Relaxed structures from a DFT study of an N vacancy in a stack of monoclinic HfO2(001) between TaN(001) electrodes

They can include metastable forms and reference structures, such as a clean host or a free molecule. Learned potentials proposed many of the starting structures, and made any amorphous part.

A periodic cell (Hf60N64O120Ta65), relaxed in r2SCAN:
309
Lattice="11.465 0 0 0.1213 11.555 0 -0.4724 -0.1275 27.6599" pbc="T T T"
N 3.849 3.555 0.008
Ta 5.272 8.24 0.044
N 7.364 8.962 0.042
Ta 2.687 10.228 0.027
Ta 6.761 11.178 0.019
Ta 11.29 0.103 0.083
Ta 8.774 2.338 0.067
Ta 1.747 3.217 0.096
Ta 5.948 3.799 0.109
Ta 7.647 6.769 0.09
Ta 0.925 7.44 0.14
Ta 9.691 9.329 0.119
N 9.197 11.522 0.097
N 8.105 4.437 0.181
Ta 10.249 4.712 0.153
N 0.953 5.223 0.15
Ta 3.132 5.763 0.224
N 3.046 7.949 0.232
Ta 6.19 1.656 1.994
Ta 5.805 6.395 2.038
Ta 4.593 10.732 2.031
Ta 2.135 0.713 2.13
Ta 10.682 2.7 2.059
Ta 10.01 7.341 2.068
Ta 0.266 9.754 2.071
Ta 9.247 -0.008 2.209
N 11.369 0.537 2.171
N 8.421 2.021 2.2
N 1.458 3.029 2.202
Ta 3.597 3.718 2.201
N 6.006 3.971 2.219
N 10.355 5.011 2.243
N 3.883 5.812 2.244
N 7.978 6.679 2.208
N 5.03 8.511 2.171
N 2.456 10.008 2.176
N 6.903 11.095 2.169
N 4.097 1.453 2.303
Ta 1.143 5.292 2.305
N 0.643 7.583 2.313
Ta 2.795 7.678 2.287
Ta 7.257 8.838 2.271
N 9.428 9.446 2.3
Ta 8.23 4.206 2.354
N 4.646 10.522 4.218
N 1.941 0.998 4.309
N 6.35 1.786 4.285
N 10.918 2.596 4.318
N 3.934 3.536 4.326
Ta 10.132 4.544 4.324
N 8.066 5.006 4.299
N 5.606 6.231 4.338
Ta 7.756 7.021 4.329
N 9.999 7.32 4.319
Ta 5.366 8.424 4.288
N 0.441 9.742 4.261
Ta 2.54 10.369 4.333
N 8.782 0.027 4.391
Ta 11.145 0.44 4.378
Ta 8.555 2.17 4.394
Ta 1.715 3.288 4.359
Ta 6.215 3.914 4.353
N 0.656 5.178 4.358
Ta 3.373 5.792 4.377
N 3 8.053 4.398
Ta 9.726 9.562 4.426
Ta 6.714 11.176 4.435
Ta 4.222 1.198 4.512
Ta 0.791 7.337 4.486
N 7.473 9.204 4.466
Ta 8.195 4.299 6.288
N 10.367 4.657 6.447
Ta 1.051 5.202 6.45
N 8.027 6.674 6.447
N 4.984 8.461 6.444
Ta 0.128 10.057 6.437
N 0.217 0.652 6.483
Ta 2.313 0.818 6.5
N 1.483 3.046 6.487
Ta 3.607 3.877 6.469
N 5.999 4.066 6.502
N 3.825 6.007 6.522
Ta 10.125 6.917 6.533
Ta 2.718 7.808 6.507
N 0.577 7.995 6.512
N 9.526 9.284 6.542
N 2.474 10.128 6.453
Ta 4.765 10.598 6.476
N 7.058 11.066 6.513
Ta 9.031 0.031 6.593
Ta 6.276 1.625 6.581
N 4.186 1.895 6.58
Ta 10.584 2.469 6.55
Ta 5.837 6.39 6.58
Ta 7.356 8.858 6.643
N 8.368 2.208 6.665
Ta 11.192 0.555 8.547
N 8.136 4.484 8.489
Ta 10.177 4.996 8.545
Ta 3.081 5.828 8.528
Ta 0.628 7.208 8.511
Ta 5.306 8.378 8.527
Ta 4.319 0.929 8.555
Ta 1.947 3.207 8.581
N 3.913 3.807 8.609
Ta 6.039 4.213 8.615
Ta 7.784 6.636 8.642
Ta 9.685 9.493 8.614
N 0.244 9.887 8.575
Ta 2.287 10.402 8.551
N 4.626 10.376 8.623
Ta 6.826 10.984 8.604
N 2.081 1.033 8.674
Ta 8.493 1.902 8.748
N 9.928 7.194 8.702
N 2.665 8.111 8.72
N 10.484 2.747 8.783
N 0.973 5.08 8.762
N 6.327 1.797 8.859
N 5.519 6.235 8.883
N 9.069 11.483 8.943
O 0.045 1.278 10.641
O 10.077 5.047 10.589
O 5.07 8.247 10.602
O 9.517 8.947 10.635
O 1.803 10.207 10.61
O 6.9 10.557 10.605
O 4.281 0.115 10.701
O 2.413 3.076 10.668
O 6.355 4.239 10.73
O 3.21 6.147 10.686
O 0.49 7.405 10.659
O 7.703 6.75 10.815
Hf 2.341 8.159 10.797
Hf 10.522 3.1 11.01
Hf 5.752 6.24 11.108
Hf 9.98 6.969 11.435
Hf 3.421 1.612 11.578
Hf 5.117 10.008 11.623
Hf 7.182 2.614 11.681
Hf 8.451 10.117 11.816
Hf 2.525 4.687 11.937
Hf 0.564 11.332 11.866
O 5.231 2.194 12.186
O 0.541 4.315 12.223
O 10.006 11.27 12.171
O 3.371 9.039 12.325
O 9.182 2.803 12.602
O 2.194 0.477 12.75
O 4.484 5.023 12.722
O 6.747 9.657 12.943
O 7.559 0.626 12.971
O 5.688 7.191 13.046
O 9.736 5.535 13.111
O 9.046 8.402 13.144
O 2.988 2.961 13.215
O 0.853 9.728 13.162
O -0.044 1.216 13.534
O 6.919 3.661 13.457
O 2.205 6.033 13.479
O 4.635 10.9 13.465
Hf 9.419 0.935 13.933
Hf 0.162 5.558 13.916
Hf 4.928 3.289 14.015
Hf 2.737 10.111 14.005
Hf 7.227 7.904 14.114
Hf 8.649 4.294 14.332
Hf 4.073 6.521 14.307
Hf 10.915 8.768 14.287
Hf 6.396 11.267 14.437
Hf 1.622 1.918 14.456
O 9.895 10.614 14.686
O 0.784 3.735 14.845
O 7.727 6.081 14.797
O 3.273 8.363 14.83
O 5.446 1.533 14.885
O 9.497 2.56 15.318
O 0.366 7.175 15.322
O 2.593 0.248 15.383
O 4.976 4.899 15.351
O 7.251 9.52 15.417
O 7.957 0.511 15.654
O 3.425 2.814 15.742
O 10.28 5.093 15.652
O 5.749 7.438 15.691
O 1.226 9.702 15.66
O 2.982 6.195 16.146
O 9.772 8.47 16.092
O 7.521 3.919 16.182
O 5.278 10.862 16.199
O 0.639 1.606 16.271
Hf 11.193 3.424 16.617
Hf 6.618 5.72 16.619
Hf 2.074 8.014 16.568
Hf 8.977 10.35 16.571
Hf 4.287 1.14 16.658
Hf 8.008 2.142 17.026
Hf 10.339 6.728 16.986
Hf 5.798 9.069 17.042
Hf 1.273 11.325 17.014
Hf 3.448 4.45 17.052
O 10.713 11.083 17.331
O 8.344 6.39 17.426
O 3.798 8.706 17.441
O 6.028 1.754 17.516
O 1.463 4.08 17.478
O 0.766 7.008 17.933
O 3.013 0.089 18.005
O 9.902 2.383 18.003
O 5.349 4.709 18.017
O 7.687 9.333 17.959
O 8.319 0.248 18.25
O 1.521 9.466 18.225
O 10.643 4.838 18.275
O 6.094 7.164 18.331
O 3.773 2.562 18.381
O 9.979 7.697 18.829
O 0.766 0.799 18.922
O 7.654 3.179 18.882
O 3.084 5.5 18.856
O 5.424 10.139 18.852
Hf 10.224 0.504 19.209
Hf 7.986 7.423 19.243
Hf 3.417 9.774 19.198
Hf 5.656 2.844 19.325
Hf 1.067 5.165 19.261
Hf 0.258 8.433 19.581
Hf 7.158 10.829 19.605
Hf 2.469 1.59 19.721
Hf 9.408 3.827 19.671
Hf 4.818 6.126 19.702
O 10.6 10.136 19.828
O 8.478 5.626 20.103
O 3.978 7.975 20.081
O 6.22 1.117 20.221
O 1.579 3.424 20.193
O 1.196 6.806 20.518
O 7.996 9.123 20.497
O 3.522 11.447 20.6
O 10.293 2.145 20.659
O 5.713 4.463 20.675
O 1.956 9.369 20.75
O 8.723 0.107 20.856
O 10.992 4.737 20.899
O 6.53 6.99 21.012
O 4.203 2.448 21.08
O 3.639 5.761 21.505
O 10.687 8.106 21.499
O 6.111 10.542 21.479
O 1.502 1.316 21.551
O 8.271 3.436 21.617
Hf 9.715 9.858 21.741
Hf 2.751 7.616 21.773
Hf 0.433 3.065 21.933
Hf 7.394 5.244 21.904
Hf 5.119 0.807 22.035
O 0.043 10.837 22.149
Hf 2.13 10.978 22.127
Hf 6.451 8.735 22.161
Hf 8.721 1.573 22.267
Hf 10.82 6.277 22.443
Hf 4.216 4.122 22.502
O 4.518 8.165 22.756
O 8.886 6.001 22.982
O 8.314 8.904 22.985
O 6.84 1.354 23.094
O 2.256 3.412 23.071
O 1.489 6.689 23.2
O 2.278 9.112 23.25
O 3.998 11.172 23.198
O 5.923 5.035 23.297
O 10.445 2.011 23.36
O -0.012 4.503 23.383
O 9.177 11.29 23.431
O 4.541 2.214 23.739
Hf -0.389 -0.062 24.091
O 1.578 0.436 24.052
O 6.155 9.452 24.085
O 10.794 7.104 24.309
O 3.587 5.069 24.376
Hf 4.102 9.373 24.413
O -0.307 9.634 24.523
Hf 1.59 5.021 24.56
Hf 7.957 10.116 24.648
Hf 2.721 1.882 24.719
Hf 1.054 8.268 24.72
Hf 6.128 1.838 25.223
Hf 5.314 5.792 25.34
Hf 10.189 2.745 25.524
O 1.228 3.127 25.529
Hf 9.212 6.704 25.463
O 8.217 2.249 25.571
O 7.218 6.424 25.588
O 4.583 7.77 25.573
O 6.753 11.395 25.623
O 5.735 3.788 25.729
O 9.836 4.746 25.686
O 8.895 8.821 25.739
O 2.416 9.528 25.672
O 10.622 0.674 25.821
O 1.445 6.553 25.903
N 6.089 1.637 27.472
N 5.024 5.87 27.509
N 0.013 9.425 27.454
N 4.328 10.428 27.455
N 1.545 0.764 27.611
Ta 3.812 1.185 27.599
N 10.527 2.527 27.582
N 9.505 6.874 27.558

A periodic cell (Hf60N64O120Ta65), relaxed in r2SCAN:
309
Lattice="11.465 0 0 0.1213 11.555 0 -0.4724 -0.1275 27.6599" pbc="T T T"
N 3.847 3.531 0.049
Ta 5.275 8.265 0.044
Ta 2.747 10.258 0.017
Ta 11.27 0.119 0.08
Ta 8.794 2.371 0.057
Ta 1.734 3.338 0.106
Ta 5.95 3.804 0.133
Ta 10.23 4.745 0.149
Ta 7.631 6.793 0.104
Ta 0.947 7.485 0.136
N 7.359 8.983 0.085
Ta 9.657 9.334 0.126
Ta 6.791 11.227 0.054
N 9.176 11.547 0.08
N 8.094 4.452 0.191
N 0.949 5.292 0.164
Ta 3.175 5.77 0.243
N 3.059 7.941 0.211
Ta 6.225 1.686 2.021
Ta 10.695 2.749 2.044
Ta 4.612 10.719 2.049
N 11.389 0.576 2.121
Ta 5.8 6.423 2.058
Ta 9.994 7.375 2.06
Ta 0.233 9.761 2.093
N 2.44 10.018 2.131
Ta 2.176 0.713 2.18
N 8.473 2.047 2.176
N 1.47 3.055 2.2
Ta 3.619 3.726 2.238
N 5.997 3.992 2.246
N 10.369 5.043 2.237
N 7.968 6.678 2.226
N 5.007 8.518 2.172
N 6.915 11.119 2.242
Ta 9.39 11.536 2.203
Ta 1.144 5.333 2.32
N 3.88 5.83 2.271
N 0.624 7.594 2.294
Ta 2.794 7.713 2.272
Ta 7.258 8.881 2.319
N 9.386 9.453 2.335
N 4.144 1.458 2.354
Ta 8.219 4.261 2.377
N 0.466 9.711 4.248
Ta 11.237 0.454 4.284
Ta 8.533 2.229 4.34
N 10.855 2.6 4.332
Ta 1.745 3.34 4.339
Ta 10.133 4.575 4.303
Ta 7.743 7.061 4.336
N 10 7.317 4.326
Ta 5.35 8.464 4.276
Ta 2.515 10.388 4.294
N 4.643 10.503 4.295
N 8.928 0.081 4.36
N 2.034 1.076 4.385
N 6.381 1.789 4.358
N 3.952 3.576 4.362
Ta 6.212 3.979 4.371
N 8.08 5.036 4.368
N 0.633 5.214 4.367
Ta 3.393 5.808 4.396
N 5.63 6.249 4.383
Ta 0.826 7.365 4.447
N 2.989 8.084 4.39
Ta 4.294 1.123 4.55
Ta 9.771 9.538 4.472
N 7.47 9.167 4.638
Ta 6.73 11.113 4.567
Ta 8.215 4.272 6.327
N 0.188 0.644 6.449
N 10.325 4.808 6.431
Ta 1.047 5.26 6.449
N 4.93 8.417 6.42
Ta 0.21 10.059 6.431
N 4.168 1.853 6.536
N 8.678 2.214 6.518
N 1.499 3.096 6.484
Ta 3.602 3.843 6.481
N 5.992 4.151 6.55
N 3.827 5.955 6.524
N 7.952 6.854 6.484
Ta 10.079 7.1 6.549
Ta 2.74 7.78 6.506
N 0.599 7.988 6.487
N 2.468 10.114 6.477
Ta 9.326 0.185 6.555
Ta 2.32 0.774 6.592
Ta 6.38 1.753 6.596
Ta 10.851 2.601 6.622
N 9.544 9.384 6.576
Ta 4.644 10.503 6.607
N 7.425 11.346 6.555
Ta 5.817 6.489 6.703
Ta 7.303 9.092 6.854
N 5.95 9.965 8.185
N 8.189 4.538 8.489
Ta 0.677 7.272 8.501
N 0.336 10.047 8.518
Ta 11.193 0.621 8.571
Ta 4.503 1.477 8.632
Ta 1.833 3.244 8.635
N 3.935 3.614 8.636
Ta 10.288 5.127 8.563
Ta 3.135 5.74 8.55
Ta 4.889 8.357 8.624
Ta 9.724 9.292 8.638
N 2.113 1.094 8.683
Ta 8.452 2.374 8.689
Ta 6.08 3.845 8.729
Ta 7.77 6.661 8.661
N 2.728 7.979 8.712
Ta 2.513 10.496 8.684
Ta 7.284 11.423 8.673
N 9.199 0.175 8.815
N 10.713 2.913 8.759
N 1.002 5.185 8.786
N 9.942 7.219 8.783
N 5.551 6.12 8.887
N 6.49 1.801 9.64
O 4.153 0.086 10.305
O 10.113 5.092 10.574
O 0.484 7.456 10.647
O 5.35 8.209 10.608
O 1.715 10.248 10.645
O 6.959 10.698 10.616
O -0.028 1.283 10.65
O 2.373 3.038 10.692
O 3.245 6.158 10.711
O 9.527 8.994 10.668
O 6.36 4.246 10.778
O 7.723 6.745 10.779
Hf 2.321 8.246 10.799
Hf 10.516 3.124 11.031
Hf 5.738 6.186 11.106
Hf 5.108 10.049 11.411
Hf 3.404 1.536 11.542
Hf 9.971 6.986 11.457
Hf 7.168 2.519 11.579
Hf 2.518 4.674 11.935
Hf 8.398 10.104 11.869
Hf 0.488 11.343 11.896
O 5.169 2.13 12.179
O 0.524 4.323 12.223
O 9.95 11.271 12.187
O 3.449 9.026 12.273
O 9.178 2.743 12.589
O 2.141 0.461 12.727
O 4.456 4.977 12.723
O 6.656 9.594 12.899
O 7.538 0.564 12.973
O 9.708 5.508 13.097
O 5.673 7.108 13.054
O 0.871 9.692 13.139
O 2.954 2.926 13.191
O 9.02 8.377 13.152
O 4.611 11.026 13.241
O 6.884 3.598 13.459
O 2.186 6.007 13.484
O -0.073 1.191 13.556
Hf 9.379 0.932 13.942
Hf 0.135 5.537 13.915
Hf 2.758 10.112 13.939
Hf 4.916 3.252 13.98
Hf 7.189 7.881 14.095
Hf 8.592 4.264 14.306
Hf 4.055 6.491 14.298
Hf 10.914 8.761 14.291
Hf 1.61 1.906 14.441
Hf 6.329 11.24 14.369
O 9.884 10.596 14.679
O 0.758 3.719 14.836
O 7.701 6.056 14.791
O 3.263 8.364 14.792
O 5.417 1.499 14.882
O 2.574 0.222 15.343
O 9.468 2.55 15.319
O 4.946 4.869 15.349
O 0.349 7.161 15.315
O 7.222 9.516 15.382
O 7.923 0.495 15.637
O 10.258 5.081 15.646
O 1.198 9.687 15.637
O 3.392 2.784 15.739
O 5.726 7.42 15.683
O 2.965 6.19 16.142
O 9.754 8.457 16.084
O 5.189 10.807 16.106
O 7.494 3.9 16.18
O 0.629 1.596 16.267
Hf 2.056 8.007 16.543
Hf 8.947 10.337 16.547
Hf 4.266 1.116 16.634
Hf 11.171 3.412 16.605
Hf 6.597 5.7 16.606
Hf 7.982 2.123 17.013
Hf 3.431 4.434 17.035
Hf 10.318 6.715 16.974
Hf 5.77 9.058 17.01
Hf 1.246 11.308 16.985
O 10.686 11.072 17.317
O 8.322 6.377 17.419
O 3.776 8.687 17.43
O 6.003 1.718 17.514
O 1.443 4.075 17.467
O 0.747 7.001 17.921
O 7.655 9.321 17.936
O 2.983 0.075 17.98
O 9.879 2.372 17.995
O 5.33 4.692 18.013
O 8.298 0.235 18.238
O 1.501 9.457 18.209
O 10.625 4.827 18.273
O 6.071 7.152 18.321
O 3.752 2.551 18.376
O 3.068 5.491 18.846
O 9.958 7.692 18.819
O 5.398 10.161 18.805
O 0.743 0.79 18.909
O 7.632 3.166 18.874
Hf 10.204 0.498 19.19
Hf 1.053 5.161 19.247
Hf 7.965 7.415 19.226
Hf 3.395 9.77 19.177
Hf 5.633 2.835 19.315
Hf 0.24 8.424 19.564
Hf 7.131 10.824 19.584
Hf 2.44 1.583 19.702
Hf 9.387 3.819 19.66
Hf 4.799 6.119 19.688
O 10.591 10.135 19.824
O 8.46 5.619 20.095
O 3.969 7.977 20.074
O 6.209 1.114 20.22
O 1.562 3.421 20.189
O 1.184 6.805 20.506
O 7.973 9.121 20.48
O 3.498 11.448 20.581
O 10.274 2.141 20.653
O 5.694 4.458 20.672
O 1.941 9.367 20.738
O 8.706 0.101 20.847
O 10.976 4.735 20.904
O 6.516 6.987 21.005
O 4.19 2.444 21.082
O 1.473 1.31 21.539
O 3.622 5.76 21.498
O 10.664 8.098 21.486
O 6.076 10.531 21.453
O 8.252 3.433 21.613
Hf 9.7 9.857 21.725
Hf 2.736 7.616 21.759
Hf 0.419 3.067 21.928
Hf 7.381 5.243 21.896
Hf 5.109 0.806 22.026
Hf 6.439 8.734 22.145
Hf 2.116 10.979 22.114
O 0.031 10.811 22.167
Hf 8.708 1.571 22.253
Hf 10.804 6.277 22.439
Hf 4.209 4.125 22.492
O 4.509 8.155 22.753
O 8.871 6 22.98
O 8.298 8.917 22.976
O 6.829 1.343 23.093
O 2.247 3.409 23.075
O 1.469 6.69 23.189
O 2.268 9.114 23.241
O 3.98 11.176 23.186
O 5.915 5.031 23.298
O 10.431 2.018 23.352
O -0.026 4.501 23.4
O 9.174 11.296 23.429
O 4.536 2.22 23.744
O 1.568 0.452 24.045
Hf -0.4 -0.052 24.095
O 6.14 9.48 24.066
O 10.769 7.143 24.292
O 3.582 5.086 24.367
Hf 4.098 9.374 24.396
Hf 1.589 5.035 24.557
O -0.302 9.665 24.598
Hf 7.936 10.141 24.638
Hf 2.719 1.888 24.715
Hf 1.045 8.28 24.71
Hf 6.12 1.85 25.227
Hf 5.307 5.799 25.342
Hf 10.188 2.78 25.497
Hf 9.198 6.74 25.463
O 8.218 2.279 25.562
O 1.246 3.144 25.55
O 7.209 6.436 25.6
O 4.596 7.785 25.579
O 6.744 11.416 25.632
O 5.712 3.798 25.747
O 9.835 4.78 25.696
O 8.861 8.844 25.737
O 2.432 9.534 25.671
O 10.64 0.721 25.823
O 1.423 6.578 25.888
N 6.101 1.672 27.487
N 5.009 5.879 27.517
N 0.028 9.478 27.496
N 4.365 10.446 27.462
Ta 3.84 1.174 27.625
N 10.548 2.592 27.555
N 9.49 6.902 27.562
N 1.569 0.675 27.652

A periodic cell (Hf60N64O120Ta65), relaxed in r2SCAN:
309
Lattice="11.465 0 0 0.1213 11.555 0 -0.4724 -0.1275 27.6599" pbc="T T T"
Ta 5.205 8.265 0.042
N 7.375 8.956 0.015
Ta 6.767 10.999 0.032
Ta 11.36 0.15 0.065
Ta 8.69 2.258 0.086
Ta 1.752 3.216 0.09
N 3.881 3.532 0.054
Ta 6.082 3.789 0.144
N 0.958 5.197 0.118
Ta 7.628 6.831 0.101
Ta 0.942 7.358 0.146
Ta 9.791 9.403 0.111
N 9.241 11.547 0.093
N 8.129 4.45 0.161
Ta 10.212 4.743 0.171
Ta 3.152 5.719 0.233
N 3.025 7.925 0.226
Ta 6.22 1.713 2.02
Ta 5.802 6.418 2.047
Ta 4.654 10.79 1.979
N 11.378 0.571 2.147
Ta 2.144 0.766 2.124
Ta 10.67 2.731 2.059
Ta 10.06 7.337 2.089
Ta 0.282 9.77 2.068
N 2.491 10.073 2.137
N 8.46 2.002 2.228
N 1.452 3.046 2.196
Ta 3.596 3.716 2.222
N 3.884 5.813 2.245
N 7.992 6.728 2.22
N 4.992 8.537 2.16
N 6.959 11.125 2.158
Ta 9.399 11.5 2.226
N 4.126 1.493 2.335
N 6.021 4.013 2.256
N 10.369 5.049 2.252
Ta 1.139 5.302 2.29
N 0.696 7.628 2.321
Ta 2.836 7.688 2.293
Ta 7.225 8.867 2.268
N 9.407 9.398 2.257
Ta 8.251 4.217 2.356
N 0.467 9.745 4.249
N 4.648 10.563 4.183
N 1.951 1.029 4.309
N 6.376 1.759 4.308
N 10.922 2.612 4.311
N 3.961 3.56 4.342
Ta 10.143 4.567 4.332
N 8.064 5.005 4.306
N 5.617 6.25 4.338
Ta 7.732 7.018 4.339
N 10.021 7.315 4.315
Ta 5.348 8.452 4.269
Ta 2.549 10.39 4.327
N 8.812 0.018 4.402
Ta 11.171 0.457 4.365
Ta 8.591 2.168 4.4
Ta 1.728 3.303 4.353
Ta 6.225 3.884 4.35
N 0.673 5.193 4.355
Ta 3.388 5.805 4.381
N 3.015 8.083 4.405
Ta 9.759 9.549 4.401
Ta 6.738 11.139 4.404
Ta 4.233 1.21 4.534
Ta 0.822 7.342 4.484
N 7.509 9.179 4.461
Ta 8.208 4.298 6.292
N 5.008 8.482 6.43
Ta 0.154 10.064 6.416
N 2.49 10.138 6.447
N 0.205 0.667 6.485
Ta 2.313 0.832 6.507
N 1.494 3.058 6.489
Ta 3.62 3.892 6.472
N 6.01 4.081 6.5
N 10.381 4.675 6.451
Ta 1.067 5.215 6.454
N 3.839 6.021 6.523
N 8.039 6.686 6.452
Ta 10.137 6.927 6.53
Ta 2.732 7.82 6.518
N 0.593 8 6.507
N 9.553 9.294 6.529
Ta 4.778 10.613 6.465
N 7.08 11.087 6.495
Ta 9.062 0.041 6.594
Ta 6.283 1.632 6.597
N 4.19 1.911 6.591
Ta 10.594 2.496 6.558
Ta 5.846 6.42 6.566
N 8.382 2.208 6.662
Ta 7.375 8.879 6.665
N 8.141 4.486 8.488
Ta 10.185 5.002 8.548
Ta 3.097 5.842 8.532
Ta 0.635 7.218 8.51
Ta 5.324 8.392 8.519
Ta 2.304 10.414 8.549
Ta 11.192 0.557 8.553
Ta 4.322 0.944 8.559
Ta 1.953 3.222 8.585
N 3.923 3.816 8.615
Ta 6.045 4.208 8.614
Ta 7.815 6.647 8.639
Ta 9.696 9.509 8.612
N 0.259 9.897 8.556
N 4.645 10.392 8.615
Ta 6.841 11.004 8.599
N 2.085 1.044 8.679
Ta 8.507 1.919 8.749
N 9.941 7.206 8.702
N 2.672 8.123 8.721
N 10.505 2.76 8.783
N 0.986 5.094 8.765
N 6.333 1.824 8.87
N 5.546 6.244 8.873
N 9.082 11.496 8.945
O 0.041 1.276 10.642
O 10.084 5.053 10.59
O 5.108 8.257 10.597
O 9.523 8.956 10.629
O 1.798 10.216 10.608
O 6.904 10.582 10.603
O 4.273 0.116 10.699
O 2.411 3.084 10.67
O 6.365 4.251 10.733
O 3.228 6.16 10.691
O 0.49 7.41 10.662
O 7.712 6.758 10.806
Hf 2.334 8.17 10.794
Hf 10.526 3.103 11.014
Hf 5.757 6.25 11.106
Hf 9.985 6.974 11.439
Hf 3.419 1.617 11.575
Hf 5.123 10.014 11.618
Hf 7.183 2.619 11.673
Hf 8.451 10.121 11.81
Hf 2.531 4.695 11.936
Hf 0.563 11.336 11.872
O 5.231 2.195 12.181
O 0.544 4.319 12.223
O 10.006 11.269 12.176
O 3.378 9.041 12.315
O 9.183 2.804 12.601
O 4.486 5.024 12.723
O 2.196 0.48 12.752
O 6.751 9.656 12.938
O 7.56 0.625 12.975
O 5.694 7.189 13.044
O 9.736 5.534 13.112
O 9.048 8.4 13.138
O 2.988 2.964 13.214
O 0.857 9.724 13.159
O -0.044 1.215 13.535
O 6.918 3.657 13.456
O 2.206 6.032 13.483
O 4.636 10.897 13.465
Hf 9.418 0.932 13.935
Hf 0.162 5.554 13.917
Hf 4.93 3.285 14.013
Hf 2.741 10.107 14.002
Hf 7.231 7.902 14.113
Hf 8.647 4.291 14.331
Hf 4.076 6.517 14.309
Hf 10.917 8.766 14.287
Hf 6.396 11.265 14.436
Hf 1.624 1.916 14.458
O 9.895 10.61 14.689
O 0.78 3.73 14.846
O 7.726 6.077 14.799
O 3.271 8.36 14.826
O 5.443 1.529 14.886
O 9.493 2.556 15.319
O 0.362 7.172 15.321
O 2.59 0.24 15.383
O 4.973 4.892 15.351
O 7.247 9.516 15.415
O 7.954 0.506 15.657
O 3.419 2.806 15.743
O 10.277 5.087 15.652
O 5.745 7.432 15.689
O 1.221 9.696 15.657
O 2.981 6.191 16.146
O 9.765 8.462 16.087
O 7.516 3.913 16.182
O 5.275 10.856 16.198
O 0.635 1.599 16.27
Hf 11.186 3.416 16.617
Hf 6.612 5.713 16.619
Hf 2.069 8.008 16.566
Hf 8.971 10.343 16.572
Hf 4.281 1.132 16.66
Hf 8.001 2.136 17.027
Hf 10.332 6.722 16.985
Hf 5.791 9.063 17.041
Hf 1.267 11.317 17.014
Hf 3.442 4.443 17.051
O 10.707 11.073 17.333
O 8.338 6.379 17.428
O 3.792 8.7 17.44
O 6.022 1.745 17.52
O 1.457 4.073 17.476
O 0.758 7 17.928
O 3.006 0.081 18.006
O 9.895 2.375 18.002
O 5.343 4.7 18.017
O 7.679 9.325 17.958
O 1.514 9.457 18.224
O 8.312 0.239 18.252
O 10.636 4.828 18.278
O 6.087 7.154 18.331
O 3.765 2.552 18.384
O 9.971 7.69 18.827
O 0.757 0.789 18.922
O 7.646 3.17 18.883
O 3.076 5.488 18.856
O 5.415 10.13 18.852
Hf 10.216 0.494 19.211
Hf 7.978 7.41 19.244
Hf 3.408 9.763 19.2
Hf 5.648 2.831 19.328
Hf 1.061 5.154 19.261
Hf 0.25 8.422 19.578
Hf 7.148 10.818 19.606
Hf 2.46 1.58 19.724
Hf 9.399 3.817 19.672
Hf 4.809 6.115 19.702
O 10.592 10.126 19.832
O 8.472 5.616 20.109
O 3.968 7.965 20.08
O 6.213 1.107 20.229
O 1.564 3.41 20.192
O 1.191 6.799 20.506
O 7.984 9.11 20.496
O 3.51 11.436 20.603
O 10.279 2.133 20.658
O 5.701 4.45 20.675
O 1.945 9.358 20.751
O 8.712 0.091 20.858
O 10.984 4.727 20.906
O 6.516 6.975 21.012
O 4.192 2.435 21.085
O 3.631 5.749 21.507
O 10.673 8.088 21.497
O 6.098 10.527 21.48
O 1.484 1.301 21.552
O 8.254 3.422 21.617
Hf 9.701 9.841 21.74
Hf 2.736 7.602 21.773
Hf 0.419 3.053 21.935
Hf 7.376 5.228 21.908
Hf 5.102 0.79 22.041
Hf 2.117 10.964 22.131
Hf 6.43 8.718 22.16
O 0.028 10.819 22.159
Hf 8.694 1.557 22.265
Hf 10.795 6.261 22.447
Hf 4.204 4.109 22.507
O 4.499 8.155 22.754
O 8.864 5.988 22.988
O 8.299 8.885 22.983
O 6.821 1.325 23.103
O 2.238 3.412 23.059
O 1.459 6.668 23.186
O 3.983 11.149 23.199
O 5.913 5.012 23.304
O 2.259 9.092 23.252
O 10.414 2.002 23.361
O -0.046 4.482 23.398
O 9.161 11.275 23.436
O 4.518 2.191 23.75
Hf -0.407 -0.072 24.093
O 1.561 0.421 24.053
O 6.139 9.419 24.086
O 10.764 7.105 24.307
O 3.579 5.055 24.378
Hf 4.082 9.356 24.423
Hf 1.579 5.001 24.546
O -0.318 9.634 24.552
Hf 7.938 10.099 24.642
Hf 2.706 1.86 24.734
Hf 1.031 8.248 24.718
Hf 6.101 1.803 25.249
Hf 5.3 5.764 25.364
Hf 10.139 2.755 25.507
O 1.23 3.122 25.529
Hf 9.186 6.714 25.467
O 8.183 2.228 25.574
O 7.193 6.439 25.594
O 4.549 7.746 25.574
O 6.719 11.343 25.639
O 5.712 3.754 25.74
O 9.785 4.748 25.694
O 8.901 8.836 25.75
O 2.376 9.517 25.667
O 10.635 0.717 25.815
O 1.429 6.531 25.883
N 4.299 10.395 27.397
N 6.018 1.528 27.475
N 5.037 5.869 27.528
N 0.044 9.43 27.464
N 1.532 0.809 27.559
Ta 3.756 1.165 27.623
N 10.441 2.575 27.572
N 9.519 6.905 27.561
Ta 2.144 10.142 27.648
